Relaxed structures: Imm2 Cu2GeTe3(010) on Fddd TiSi2(010)

4 cells of Cu2GeTe3(010) on 5 of TiSi2(010), with [100] along [001]; the film is strained by +1.5% and −0.6% in the plane and −0.4% along its normal. The learned potential PET-MAD placed the film on the substrate, for up to three pairs of terminations. DFT then relaxed up to 6 Å on each side of the interface, with the rest of the substrate held and the rest of the film rigid, and the same atoms of each slab alone.

The interface (16 Cu, 8 Ge, 60 Si, 24 Te and 30 Ti atoms), relaxed in r2SCAN+rVV10:
138
Lattice="0 8.5082 0 -11.9431 4.2541 0 0 0 38.4" pbc="T T F"
Si -1.204 2.115 7.435
Si -8.37 6.37 7.435
Si -3.593 6.37 7.435
Si -10.759 10.623 7.435
Si -5.982 10.623 7.435
Ti -11.938 4.252 7.969
Ti -7.161 4.252 7.969
Ti -2.383 4.252 7.969
Ti -9.549 8.506 7.969
Ti -4.772 8.506 7.969
Si -3.583 2.13 8.711
Si -10.749 6.384 8.711
Si -5.972 6.384 8.711
Si -1.194 6.384 8.711
Si -8.36 10.638 8.711
Si -9.553 4.255 9.115
Si -4.775 4.255 9.115
Si -11.941 8.509 9.115
Si -7.164 8.509 9.115
Si -2.387 8.509 9.115
Ti -5.974 2.128 10.043
Ti -1.197 2.128 10.043
Ti -8.362 6.383 10.043
Ti -3.585 6.383 10.043
Ti -10.751 10.636 10.043
Si -0.001 0.001 10.725
Si -7.167 4.255 10.725
Si -2.389 4.255 10.725
Si -9.555 8.509 10.725
Si -4.778 8.509 10.725
Si -3.586 2.126 11.283
Si -10.752 6.38 11.283
Si -5.975 6.38 11.283
Si -1.198 6.38 11.283
Si -8.364 10.634 11.283
Ti -9.554 4.255 12.016
Ti -4.777 4.255 12.016
Ti 0 4.255 12.016
Ti -7.166 8.509 12.016
Ti -2.388 8.509 12.016
Si -5.972 2.127 12.74
Si -1.194 2.127 12.74
Si -8.36 6.381 12.74
Si -3.583 6.381 12.74
Si -10.749 10.635 12.74
Si 0 0 13.362
Si -7.166 4.254 13.362
Si -2.389 4.254 13.362
Si -9.555 8.508 13.362
Si -4.777 8.508 13.362
Ti -3.58 2.127 14.082
Ti -10.748 6.382 14.124
Ti -5.976 6.38 14.089
Ti -1.194 6.382 14.124
Ti -8.362 10.638 14.112
Si -7.168 8.512 14.738
Si -9.545 4.264 14.819
Si -4.779 4.252 14.833
Si -11.935 8.509 14.832
Si -2.39 8.514 14.769
Si -5.969 2.131 15.395
Si -1.201 2.132 15.399
Si -8.355 6.388 15.437
Si -3.59 6.372 15.399
Si -10.744 10.647 15.406
Ti -2.396 4.253 16.131
Ti -11.941 4.277 16.164
Ti -7.158 4.262 16.152
Ti -9.542 8.514 16.189
Ti -4.772 8.504 16.163
Si -3.585 2.137 16.843
Si -5.93 6.322 16.898
Si -1.19 6.368 16.946
Si -8.394 10.715 16.86
Si -10.728 6.402 16.969
Si -7.063 8.415 17.184
Si -2.444 8.504 17.314
Si -4.757 4.218 17.438
Si -11.939 8.501 17.399
Si -9.558 4.28 17.471
Ti -1.219 2.116 18.16
Ti -8.359 6.436 18.241
Ti -3.573 6.368 18.162
Ti -10.731 10.636 18.174
Ti -5.977 10.583 18.178
Si -0.38 8.29 18.749
Si -7.346 4.081 18.821
Si -2.13 4.411 18.776
Si -4.72 8.505 18.849
Si -8.449 9.258 18.771
Cu -1.187 6.304 19.72
Cu -2.503 8.466 19.819
Te -3.617 2.332 19.926
Te -5.957 6.311 19.884
Cu -9.415 4.165 20.005
Te -10.951 6.289 20.037
Cu -9.359 8.164 20.52
Te -10.666 10.395 20.871
Ge -6.439 10.468 22.136
Ge -0.623 2.024 22.461
Te -8.281 4.112 22.469
Te -2.411 8.344 22.48
Te -2.379 4.186 22.587
Ge -6.593 6.214 22.616
Ge -0.757 6.275 22.7
Te -8.193 8.342 22.741
Te -5.27 2.009 24.579
Cu -9.71 4.157 24.615
Cu -3.786 4.062 24.693
Te -11.168 6.242 24.695
Cu -9.822 8.383 24.735
Cu -3.841 8.416 24.68
Te -5.11 6.218 24.767
Te -11.109 10.554 24.772
Te -8.128 4.126 26.635
Te -2.157 4.126 26.635
Te -8.128 8.38 26.635
Te -2.157 8.38 26.635
Cu -0.767 1.998 26.72
Cu -6.738 6.252 26.72
Cu -0.767 6.252 26.72
Cu -6.738 10.506 26.72
Te -5.222 1.997 28.782
Ge -9.541 4.125 28.827
Ge -3.569 4.125 28.827
Te -11.193 6.251 28.782
Te -5.222 6.251 28.782
Ge -9.541 8.379 28.827
Ge -3.569 8.379 28.827
Te -11.193 10.505 28.782
Cu -1.185 1.993 30.358
Cu -7.157 6.247 30.358
Cu -1.185 6.247 30.358
Cu -7.157 10.501 30.358
Te -8.284 4.122 31.065
Te -2.312 4.122 31.065
Te -8.284 8.377 31.065
Te -2.312 8.377 31.065

The strained slab of Imm2 Cu2GeTe3(010) alone (16 Cu, 8 Ge and 24 Te atoms), relaxed in r2SCAN+rVV10:
48
Lattice="0 8.5082 0 -11.9431 4.2541 0 0 0 24" pbc="T T F"
Te -5.275 2.01 6.615
Te -11.246 6.265 6.614
Te -5.275 6.264 6.614
Te -11.246 10.519 6.614
Cu -10.121 4.137 7.291
Cu -4.15 4.137 7.291
Cu -10.121 8.391 7.291
Cu -4.15 8.391 7.291
Ge -0.57 2.011 8.852
Te -8.232 4.137 8.898
Te -2.26 4.137 8.898
Ge -6.542 6.265 8.852
Ge -0.57 6.266 8.852
Te -8.231 8.391 8.898
Te -2.26 8.392 8.898
Ge -6.542 10.52 8.852
Cu -9.715 4.139 10.976
Cu -3.743 4.139 10.976
Cu -9.714 8.393 10.976
Cu -3.743 8.393 10.976
Te -5.127 2.012 11.05
Te -11.099 6.266 11.05
Te -5.127 6.266 11.05
Te -11.099 10.52 11.05
Te -8.114 4.138 12.966
Te -2.142 4.138 12.966
Te -8.114 8.392 12.966
Te -2.142 8.392 12.966
Cu -0.752 2.01 13.051
Cu -6.724 6.264 13.051
Cu -0.752 6.264 13.051
Cu -6.724 10.518 13.051
Te -5.207 2.009 15.113
Te -11.179 6.263 15.113
Te -5.207 6.263 15.113
Te -11.179 10.517 15.113
Ge -9.526 4.137 15.158
Ge -3.555 4.137 15.158
Ge -9.526 8.391 15.158
Ge -3.555 8.391 15.158
Cu -1.171 2.005 16.689
Cu -7.142 6.259 16.689
Cu -1.171 6.259 16.689
Cu -7.142 10.513 16.689
Te -8.269 4.134 17.396
Te -2.298 4.134 17.396
Te -8.269 8.389 17.396
Te -2.298 8.389 17.396
